Relaxed surfaces of AgCa7Zn8O16 (Pm)

Miller indices refer to the conventional cell with roughly a = 5.6 Å, b = 6.3 Å, c = 10.7 Å, beta = 90.0°. A slab's termination, or an adsorbate's site, needn't be the most stable one. Unless it was free, the lattice is the bulk crystal's, which may come from another functional.

A (101) slab (6 Ag, 42 Ca, 96 O and 48 Zn atoms), relaxed in r2SCAN with the first 72 atoms held:
192
Lattice="12.669 0 0 -6.3345 12.1497 0 0 0 29.7379" pbc="T T F"
Zn 0 3.606 12.246
Zn 6.335 3.606 12.246
Zn 3.167 3.581 12.264
Zn 9.502 3.581 12.264
Zn 1.558 0.666 12.492
Zn 4.776 0.666 12.492
Zn 7.893 0.666 12.492
Zn 11.111 0.666 12.492
O -4.737 10.773 13.084
O -1.598 10.773 13.084
O 1.598 10.773 13.084
O 4.737 10.773 13.084
O 0 7.761 13.447
O 6.335 7.761 13.447
O 0 1.237 13.543
O 6.335 1.237 13.543
O 3.167 1.252 13.51
O 9.502 1.252 13.51
Ca -1.576 5.892 13.513
Ca 1.576 5.892 13.513
Ca 4.758 5.892 13.513
Ca 7.911 5.892 13.513
O -3.167 7.761 13.69
O 3.167 7.761 13.69
Zn -1.557 8.894 13.789
Zn 1.557 8.894 13.789
Zn 4.778 8.894 13.789
Zn 7.891 8.894 13.789
O 0 4.183 14.095
O 3.167 4.19 14.107
O 6.335 4.183 14.095
O 9.502 4.19 14.107
Ca 1.579 2.519 14.901
Ca 4.755 2.519 14.901
Ca 7.914 2.519 14.901
Ca 11.09 2.519 14.901
Ca -3.167 11.338 14.857
Ca 0 11.296 14.876
Ca 3.167 11.338 14.857
Ca 6.335 11.296 14.876
O -4.694 9.682 15.623
O -1.641 9.682 15.623
O 1.641 9.682 15.623
O 4.694 9.682 15.623
O -1.602 6.069 15.9
O 1.602 6.069 15.9
O 4.733 6.069 15.9
O 7.936 6.069 15.9
O 1.587 0.395 16.214
O 4.748 0.395 16.214
O 7.921 0.395 16.214
O 11.082 0.395 16.214
Zn 0 4.883 16.198
Zn 3.167 4.881 16.159
Zn 6.335 4.883 16.198
Zn 9.502 4.881 16.159
Ca -3.167 7.906 16.203
Ca 3.167 7.906 16.203
O 0 2.975 16.619
O 6.335 2.975 16.619
Ag 0 7.563 16.635
Ag 6.335 7.563 16.635
O 3.167 3.014 16.653
O 9.502 3.014 16.653
Zn 0 0.988 17.228
Zn 3.167 0.962 17.246
Zn 6.335 0.988 17.228
Zn 9.502 0.962 17.246
Zn -4.776 10.197 17.474
Zn -1.558 10.197 17.474
Zn 1.558 10.197 17.474
Zn 4.776 10.197 17.474
Zn -1.576 3.036 7.851
Zn 1.576 3.036 7.851
Zn 4.759 3.036 7.851
Zn 7.91 3.036 7.851
O 1.574 1.235 8.237
O 4.76 1.235 8.237
O 7.909 1.235 8.237
O 11.095 1.235 8.237
O 0 3.92 8.474
O 3.167 3.899 8.482
O 6.335 3.92 8.474
O 9.502 3.899 8.482
O 0 10.316 8.478
O 6.335 10.316 8.478
O -3.167 10.341 8.726
O 3.167 10.341 8.726
Zn -4.79 11.523 8.666
Zn -1.544 11.523 8.666
Zn 1.544 11.523 8.666
Zn 4.79 11.523 8.666
Ca -1.569 8.577 8.778
Ca 1.569 8.577 8.778
Ca 4.766 8.577 8.778
Ca 7.903 8.577 8.778
O -3.167 7.02 9.21
O 0 7.006 9.223
O 3.167 7.02 9.21
O 6.335 7.006 9.223
Ca -1.581 5.281 9.797
Ca 1.581 5.281 9.797
Ca 4.753 5.281 9.797
Ca 7.916 5.281 9.797
Ca 0 1.62 9.984
Ca 6.335 1.62 9.984
Ca 3.167 1.669 9.951
Ca 9.502 1.669 9.951
O 1.622 0.059 10.67
O 4.712 0.059 10.67
O 7.957 0.059 10.67
O 11.047 0.059 10.67
O -1.605 8.732 11.06
O 1.605 8.732 11.06
O 4.729 8.732 11.06
O 7.94 8.732 11.06
Zn -3.167 7.504 11.216
Zn 0 7.503 11.246
Zn 3.167 7.504 11.216
Zn 6.335 7.503 11.246
Ca -3.167 10.547 11.234
Ca 3.167 10.547 11.234
O 1.584 2.965 11.266
O 4.751 2.965 11.266
O 7.918 2.965 11.266
O 11.085 2.965 11.266
O 0 5.577 11.616
O 6.335 5.577 11.616
O 3.167 5.619 11.653
O 9.502 5.619 11.653
Ag 0 10.217 11.671
Ag 6.335 10.217 11.671
O -1.648 8.214 18.222
O 1.648 8.214 18.222
O 4.686 8.214 18.222
O 7.983 8.214 18.222
Ca -1.578 3.299 18.439
Ca 1.578 3.299 18.439
Ca 4.757 3.299 18.439
Ca 7.912 3.299 18.439
O 0 5.127 18.375
O 6.335 5.127 18.375
O -3.167 10.84 18.513
O 3.167 10.84 18.513
O 0 10.857 18.502
O 6.335 10.857 18.502
O 3.167 5.116 18.646
O 9.502 5.116 18.646
Zn -1.573 6.302 18.623
Zn 1.573 6.302 18.623
Zn 4.762 6.302 18.623
Zn 7.907 6.302 18.623
O 0 1.654 19.062
O 3.167 1.651 19.07
O 6.335 1.654 19.062
O 9.502 1.651 19.07
Ca -4.756 12.139 19.78
Ca -1.579 12.139 19.78
Ca 1.579 12.139 19.78
Ca 4.756 12.139 19.78
Ca -3.167 8.646 19.935
Ca 3.167 8.646 19.935
Ca 0 8.508 20.035
Ca 6.335 8.508 20.035
O -1.524 6.758 20.624
O 1.524 6.758 20.624
O 4.811 6.758 20.624
O 7.858 6.758 20.624
O -1.589 3.484 21.014
O 1.589 3.484 21.014
O 4.745 3.484 21.014
O 7.924 3.484 21.014
Ag 0 5.234 21.025
Ca 3.167 5.246 21.03
Ag 6.335 5.234 21.025
Ca 9.502 5.246 21.03
Zn 0 2.296 21.104
Zn 3.167 2.26 21.098
Zn 6.335 2.296 21.104
Zn 9.502 2.26 21.098
O -4.75 9.918 21.294
O -1.584 9.918 21.294
O 1.584 9.918 21.294
O 4.75 9.918 21.294
O 0 0.438 21.488
O 3.167 0.425 21.499
O 6.335 0.438 21.488
O 9.502 0.425 21.499
Zn -3.167 10.786 21.942
Zn 0 10.797 21.926
Zn 3.167 10.786 21.942
Zn 6.335 10.797 21.926

A (10-1) slab (6 Ag, 42 Ca, 96 O and 48 Zn atoms, net moment 1.1 μB), relaxed in r2SCAN with the first 76 atoms held:
192
Lattice="12.669 0 0 -6.3345 12.1268 0 0 0 29.6716" pbc="T T F"
Zn 3.167 2.525 12.158
Zn 9.502 2.525 12.158
Zn 0 2.558 12.179
Zn 6.335 2.558 12.179
Zn -1.557 5.465 12.501
Zn 1.557 5.465 12.501
Zn 4.778 5.465 12.501
Zn 7.891 5.465 12.501
O -1.641 7.422 12.899
O 1.641 7.422 12.899
O 4.694 7.422 12.899
O 7.975 7.422 12.899
O 0 4.538 13.237
O 6.335 4.538 13.237
Ca 1.579 0.144 13.382
Ca 4.755 0.144 13.382
Ca 7.914 0.144 13.382
Ca 11.09 0.144 13.382
O 3.167 4.739 13.376
O 9.502 4.739 13.376
Zn -4.776 9.236 13.531
Zn -1.558 9.236 13.531
Zn 1.558 9.236 13.531
Zn 4.776 9.236 13.531
O -3.167 10.406 13.629
O 3.167 10.406 13.629
O 0 10.425 13.661
O 6.335 10.425 13.661
O 0 1.816 13.987
O 6.335 1.816 13.987
O 3.167 1.866 13.974
O 9.502 1.866 13.974
Ca -3.167 6.886 14.689
Ca 3.167 6.886 14.689
Ca -1.576 3.527 14.81
Ca 1.576 3.527 14.81
Ca 4.758 3.527 14.81
Ca 7.911 3.527 14.81
Ag 0 7.046 15.217
Ag 6.335 7.046 15.217
O -1.598 8.557 15.547
O 1.598 8.557 15.547
O 4.737 8.557 15.547
O 7.932 8.557 15.547
O 1.587 0.013 15.876
O 4.748 0.013 15.876
O 7.921 0.013 15.876
O 11.082 0.013 15.876
Zn 0 1.183 15.966
Zn 3.167 1.184 15.997
Zn 6.335 1.183 15.966
Zn 9.502 1.184 15.997
O -1.602 5.589 16.026
O 1.602 5.589 16.026
O 4.733 5.589 16.026
O 7.936 5.589 16.026
Ca -3.167 10.337 16.093
Ca 0 10.328 16.139
Ca 3.167 10.337 16.093
Ca 6.335 10.328 16.139
O 0 3.032 16.547
O 3.167 3.045 16.547
O 6.335 3.032 16.547
O 9.502 3.045 16.547
Zn 3.167 5.125 17.15
Zn 9.502 5.125 17.15
Zn 0 5.158 17.17
Zn 6.335 5.158 17.17
Zn -1.557 8.066 17.493
Zn 1.557 8.066 17.493
Zn 4.778 8.066 17.493
Zn 7.891 8.066 17.493
O -4.694 10.022 17.89
O -1.641 10.022 17.89
O 1.641 10.022 17.89
O 4.694 10.022 17.89
Zn -1.518 3.091 7.803
Zn 1.518 3.091 7.803
Zn 4.835 3.191 7.812
Zn 7.834 3.191 7.812
O 4.429 4.974 7.904
O 8.24 4.974 7.904
O -1.501 4.93 7.976
O 1.501 4.93 7.976
O 0 2.054 8.207
O 6.335 2.141 8.222
O 3.166 2.322 8.433
O 9.503 2.322 8.433
Zn -1.567 6.72 8.528
Zn 1.567 6.72 8.528
Zn 4.783 6.695 8.507
Zn 7.886 6.695 8.507
O -3.157 7.916 8.646
O 0 7.931 8.642
O 3.157 7.916 8.646
O 6.335 7.908 8.626
Ca -4.745 9.713 8.665
Ca -1.583 9.729 8.666
Ca 1.583 9.729 8.666
Ca 4.745 9.713 8.665
O 6.335 11.219 9.039
O -3.17 11.256 9.049
O 0 11.254 9.031
O 3.17 11.256 9.049
Ca 1.578 0.852 9.669
Ca 4.747 0.878 9.656
Ca 7.922 0.878 9.656
Ca 11.091 0.852 9.669
Ca 3.147 4.392 9.807
Ca 9.522 4.392 9.807
Ag 0 4.476 10.23
Ag 6.335 4.478 10.273
O -1.599 6.027 10.568
O 1.599 6.027 10.568
O 4.753 6.01 10.561
O 7.916 6.01 10.561
O 1.593 3.021 11.043
O 4.736 3.03 11.037
O 7.933 3.03 11.037
O 11.076 3.021 11.043
O -4.751 9.526 11.001
O -1.579 9.537 11.002
O 1.579 9.537 11.002
O 4.751 9.526 11.001
Zn -3.166 10.747 11.045
Zn 3.166 10.747 11.045
Zn 6.335 10.739 11.023
Zn 0 10.757 11.017
Ca -3.166 7.745 11.144
Ca 3.166 7.745 11.144
Ca 0 7.732 11.197
Ca 6.335 7.728 11.198
O 0 0.465 11.539
O 3.168 0.492 11.543
O 6.335 0.482 11.537
O 9.501 0.492 11.543
O 0 7.102 18.242
O 6.335 7.102 18.242
Ca 1.582 2.736 18.299
Ca 4.752 2.735 18.299
Ca 7.917 2.735 18.299
Ca 11.087 2.736 18.299
O -3.167 7.357 18.445
O 3.167 7.357 18.445
Zn -4.788 11.811 18.517
Zn -1.547 11.811 18.516
Zn 1.547 11.811 18.516
Zn 4.788 11.811 18.517
O 0 0.932 18.585
O 3.166 0.909 18.572
O 6.335 0.932 18.584
O 9.503 0.909 18.572
O 0 4.349 18.975
O 6.335 4.349 18.975
O 3.167 4.41 18.956
O 9.502 4.41 18.956
Ca -1.585 6.039 19.708
Ca 1.585 6.039 19.708
Ca 4.75 6.039 19.707
Ca 7.919 6.039 19.707
Ca -3.167 9.603 19.807
Ca 3.167 9.603 19.807
O -4.719 11.389 20.579
O -1.618 11.39 20.578
O 1.618 11.39 20.578
O 4.719 11.389 20.579
Ag 0 9.925 20.784
Ag 6.335 9.925 20.791
Ca 0 0.843 20.871
Ca 3.167 0.822 20.88
Ca 6.335 0.84 20.87
Ca 9.502 0.822 20.88
O 1.589 2.57 20.966
O 4.746 2.569 20.965
O 7.923 2.569 20.965
O 11.08 2.57 20.966
Zn 0 3.773 20.986
Zn 3.168 3.771 21.01
Zn 6.335 3.771 20.986
Zn 9.501 3.771 21.01
O -1.608 8.279 21.29
O 1.608 8.279 21.29
O 4.729 8.281 21.293
O 7.94 8.281 21.293
O 0 5.621 21.389
O 3.168 5.618 21.408
O 6.335 5.619 21.389
O 9.501 5.618 21.408
Zn 0 7.406 21.84
Zn 6.335 7.402 21.843
Zn -3.168 7.389 21.92
Zn 3.168 7.389 21.92

A (012) slab (6 Ag, 42 Ca, 96 O and 48 Zn atoms), relaxed in r2SCAN with the first 80 atoms held:
192
Lattice="5.6282 0 0 0.0494 33.2364 0 0 0 28.5127" pbc="T T F"
O 0.609 1.789 11.759
Zn 3.799 12.158 11.78
Ca 4.95 16.401 11.832
O 0.633 18.407 11.759
Zn 3.823 28.776 11.78
Ca 4.975 33.019 11.832
O 1.454 6.058 11.894
O 1.479 22.676 11.894
O 4.247 4.53 12.537
O 4.272 21.148 12.537
Zn 2.136 14.971 12.605
Zn 2.16 31.589 12.605
O 5.055 8.716 12.667
Ag 1.309 10.876 12.676
O 5.08 25.335 12.667
Ag 1.334 27.494 12.676
Zn 4.868 2.676 12.804
Ca 3.607 6.835 12.809
O 2.3 8.889 12.804
Zn 4.893 19.294 12.804
Ca 3.631 23.453 12.809
O 2.325 25.507 12.804
O 1.353 13.175 12.909
O 1.378 29.793 12.909
Ca 2.096 1.295 13.618
Ca 2.121 17.913 13.618
Zn 0.826 5.474 13.692
O 4.023 11.723 13.674
O 3.441 15.892 13.69
Zn 0.85 22.092 13.692
O 4.048 28.341 13.674
O 3.466 32.51 13.69
Zn 3.799 9.784 13.795
O 0.64 15.985 13.799
Zn 3.823 26.402 13.795
O 0.665 32.603 13.799
O 1.491 3.642 13.942
Ca 4.95 13.976 13.891
O 1.515 20.26 13.942
Ca 4.975 30.594 13.891
O 4.247 2.111 14.59
O 5.055 6.389 14.643
Ca 0.767 8.395 14.647
Zn 2.169 12.543 14.64
O 4.272 18.729 14.59
O 5.08 23.007 14.643
Ca 0.792 25.013 14.647
Zn 2.194 29.162 14.64
O 2.3 6.496 14.835
O 2.325 23.114 14.835
Zn 4.896 0.27 14.864
Ca 3.643 4.439 14.881
Zn 4.921 16.888 14.864
Ca 3.668 21.057 14.881
O 1.353 10.733 14.982
O 1.378 27.351 14.982
O 4.238 9.235 15.637
O 4.263 25.853 15.637
Zn 0.826 3.098 15.709
Ca 2.121 15.492 15.673
Zn 0.85 19.716 15.709
Ca 2.146 32.111 15.673
O 3.429 13.51 15.778
O 3.454 30.128 15.778
Zn 3.799 7.329 15.88
Ca 4.95 11.572 15.931
O 0.633 13.578 15.858
Zn 3.823 23.947 15.88
Ca 4.975 28.19 15.931
O 0.658 30.196 15.858
O 1.454 1.229 15.994
O 1.479 17.847 15.994
O 4.272 16.319 16.636
O 4.296 32.937 16.636
Zn 2.136 10.142 16.705
Zn 2.16 26.76 16.705
O 5.055 3.887 16.766
Ag 1.309 6.047 16.775
O 5.08 20.506 16.766
Ag 1.334 22.665 16.775
O 1.599 11.119 7.825
Zn 0.809 12.764 7.773
O 1.624 27.737 7.825
Zn 0.834 29.382 7.773
O 5.03 13.796 8.39
O 5.054 30.414 8.39
Ag 0.431 15.741 8.574
Ag 0.456 32.359 8.574
Ca 3.496 12.071 8.687
O 2.124 13.875 8.746
Ca 3.521 28.69 8.687
O 2.149 30.494 8.746
O 1.23 1.326 8.826
Zn 1.905 3.069 8.845
O 1.255 17.944 8.826
Zn 1.93 19.687 8.845
O 3.347 4.037 9.513
Zn 0.969 10.274 9.478
O 3.372 20.655 9.513
Zn 0.994 26.892 9.478
Ca 2.097 6.22 9.65
O 4.313 16.568 9.566
Ca 2.122 22.839 9.65
O 4.338 33.186 9.566
Zn 3.361 14.912 9.725
Zn 3.386 31.53 9.725
Ca 4.861 2.228 9.768
O 0.63 4.236 9.758
Ca 4.885 18.846 9.768
O 0.654 20.854 9.758
O 1.531 8.475 9.883
O 1.555 25.094 9.883
O 4.977 11.139 10.217
O 5.001 27.757 10.217
O 4.064 6.909 10.517
O 4.089 23.527 10.517
Zn 2.023 0.816 10.559
Zn 4.799 5.148 10.598
Ca 0.707 13.28 10.597
Zn 2.047 17.434 10.559
Zn 4.823 21.766 10.598
Ca 0.732 29.898 10.597
Ca 3.653 9.184 10.756
O 2.289 11.369 10.759
Ca 3.678 25.802 10.756
O 2.314 27.987 10.759
O 1.545 15.574 10.898
O 1.57 32.193 10.898
O 4.251 14.037 11.436
O 4.276 30.655 11.436
O 3.403 1.702 11.622
Zn 0.825 7.945 11.611
O 3.428 18.32 11.622
Zn 0.85 24.563 11.611
Ca 2.098 3.756 11.658
Ca 2.123 20.375 11.657
Ca 3.584 1.959 16.863
O 2.314 4.051 16.89
Ca 3.609 18.577 16.863
O 2.339 20.669 16.89
Zn 4.94 14.478 16.952
Zn 4.965 31.096 16.952
O 1.358 8.402 17.081
O 1.383 25.02 17.081
Ca 2.103 13.179 17.708
Ca 2.127 29.797 17.708
O 4.052 6.866 17.753
O 3.409 11.034 17.787
O 4.077 23.484 17.753
O 3.434 27.652 17.787
Zn 0.85 0.604 17.906
Zn 3.799 4.943 17.873
Ca 4.944 9.143 17.943
Zn 0.875 17.222 17.906
Zn 3.824 21.561 17.873
Ca 4.969 25.761 17.943
O 1.604 15.453 17.959
O 1.629 32.071 17.959
O 0.611 11.314 18.175
O 0.636 27.933 18.175
Ca 0.791 3.567 18.697
O 4.173 13.951 18.665
Ca 0.815 20.185 18.697
O 4.198 30.57 18.665
O 5.02 1.496 18.774
O 5.045 18.115 18.774
O 1.239 5.887 18.937
Zn 2.138 7.595 18.861
Ca 3.554 16.155 18.876
O 1.264 22.506 18.937
Zn 2.162 24.213 18.861
Ca 3.579 32.773 18.876
O 2.289 1.728 18.972
O 2.314 18.346 18.972
Zn 4.702 12.16 19.095
Zn 4.727 28.778 19.095
Zn 3.739 2.671 19.649
Zn 3.764 19.289 19.649
O 4.378 4.411 19.72
O 4.403 21.029 19.72
O 3.488 8.539 19.834
Ca 2.148 10.409 19.769
O 3.513 25.158 19.834
Ca 2.173 27.027 19.769
Ca 4.964 6.657 19.901
Ca 4.989 23.275 19.901
O 0.591 8.685 20.064
O 0.616 25.303 20.064
Zn 4.835 9.714 20.731
O 4.029 11.346 20.73
Zn 4.86 26.332 20.731
O 4.053 27.964 20.73

A (100) slab (4 Ag, 28 Ca, 64 O and 32 Zn atoms), relaxed in r2SCAN with the first 64 atoms held:
128
Lattice="12.4815 0 0 -6.0518 10.9162 0 0 0 27.4059" pbc="T T F"
O 3.991 1.325 11.466
O 5.609 4.048 11.459
O 7.206 6.783 11.466
O -3.658 9.506 11.459
Ca 0.316 3.49 11.603
Ca 3.531 8.948 11.603
Zn 8.143 0.747 11.667
Zn 9.725 3.432 11.667
Zn -1.123 6.205 11.667
Zn 0.458 8.89 11.667
Ag 11.28 0.708 12.144
Ag 2.013 6.166 12.144
O 1.046 1.243 12.185
O 2.635 3.94 12.185
O 4.261 6.701 12.185
O 5.85 9.398 12.185
O 8.078 2.594 12.335
O -2.794 5.322 12.298
O -1.189 8.052 12.335
O 0.421 10.78 12.298
Ca 5.756 2.128 12.944
Ca 7.359 4.85 12.944
Ca -3.51 7.586 12.944
Ca -1.907 10.308 12.944
Zn 2.644 2.118 12.965
Zn 4.235 4.857 12.999
Zn 5.859 7.576 12.965
Zn -5.032 10.315 12.999
O -1.413 2.686 13.138
O 0.18 5.391 13.138
O 1.802 8.144 13.138
O 3.395 10.849 13.138
O 3.873 1.395 14.268
O 5.524 4.098 14.256
O 7.088 6.853 14.268
O -3.743 9.556 14.256
Ca -1.755 4.71 14.448
Ca 1.459 10.168 14.448
Ca 9.143 1.966 14.484
Ca -0.124 7.424 14.484
Zn -0.28 1.972 14.634
Zn 1.354 4.747 14.634
Zn 2.935 7.43 14.634
Zn 4.569 10.205 14.634
O 12.413 0.04 14.855
O 3.146 5.498 14.855
O 6.85 1.475 15.092
O 1.441 2.827 15.071
O 8.461 4.21 15.092
O -2.416 6.934 15.092
O 4.656 8.285 15.071
O -0.806 9.668 15.092
Zn 5.203 0.611 15.743
Zn 6.798 3.347 15.715
Zn 8.418 6.069 15.743
Zn -2.468 8.806 15.715
Ca 2.132 0.574 15.779
Ca 3.747 3.315 15.779
Ca 5.347 6.032 15.779
Ca 6.962 8.773 15.779
O 9.244 0.003 15.894
O 10.909 2.83 15.894
O -0.022 5.461 15.894
O 1.643 8.288 15.894
O -1.463 2.67 7.767
O 0.171 5.443 7.767
O 1.752 8.128 7.767
O 3.386 10.901 7.767
Ca -1.646 4.645 8.766
Ca 1.569 10.103 8.766
Zn -0.195 1.888 8.888
Ca 9.252 1.902 8.87
Zn 1.469 4.713 8.888
Zn 3.02 7.346 8.888
Ca -0.015 7.36 8.87
Zn 4.684 10.172 8.888
O 3.286 5.416 9.298
O -5.98 10.874 9.298
O 1.544 2.766 9.506
O 4.759 8.224 9.506
O 6.861 1.475 9.644
O 8.467 4.2 9.644
O -2.405 6.933 9.644
O -0.8 9.658 9.644
Ca 2.013 0.643 10.288
O -1.527 2.803 10.324
Ca 3.628 3.386 10.288
O 0.023 5.435 10.324
Ca 5.228 6.101 10.288
O 1.688 8.261 10.324
Ca 6.843 8.844 10.288
O 3.238 10.893 10.324
Zn 5.422 0.482 10.415
Zn 7.003 3.227 10.377
Zn 8.637 5.941 10.415
Zn -2.264 8.685 10.377
O 3.976 1.334 17.006
O 5.554 4.08 17.007
O 7.191 6.792 17.006
O -3.713 9.538 17.007
Zn 7.928 0.857 17.065
Ca 0.446 3.413 17.145
Zn 9.524 3.567 17.065
Zn -1.338 6.315 17.065
Ca 3.66 8.871 17.145
Zn 0.258 9.025 17.065
Ag 11.197 0.757 17.25
Ag 1.93 6.215 17.25
O 8.003 2.638 17.724
O -1.263 8.096 17.724
O -2.802 5.326 17.78
O 0.413 10.784 17.78
O 0.974 1.322 17.875
O 2.531 3.965 17.875
O 4.189 6.781 17.875
O 5.746 9.423 17.875
Zn 4.168 4.897 18.539
Zn -5.099 10.355 18.539
Ca 5.646 2.169 18.649
Ca 7.27 4.927 18.649
Ca -3.621 7.627 18.649
Ca -1.997 10.385 18.649
Zn 2.655 2.112 18.664
Zn 5.87 7.57 18.664
O 5.459 4.136 19.63
O -3.808 9.595 19.63
O 3.939 1.356 19.732
O 7.154 6.814 19.732
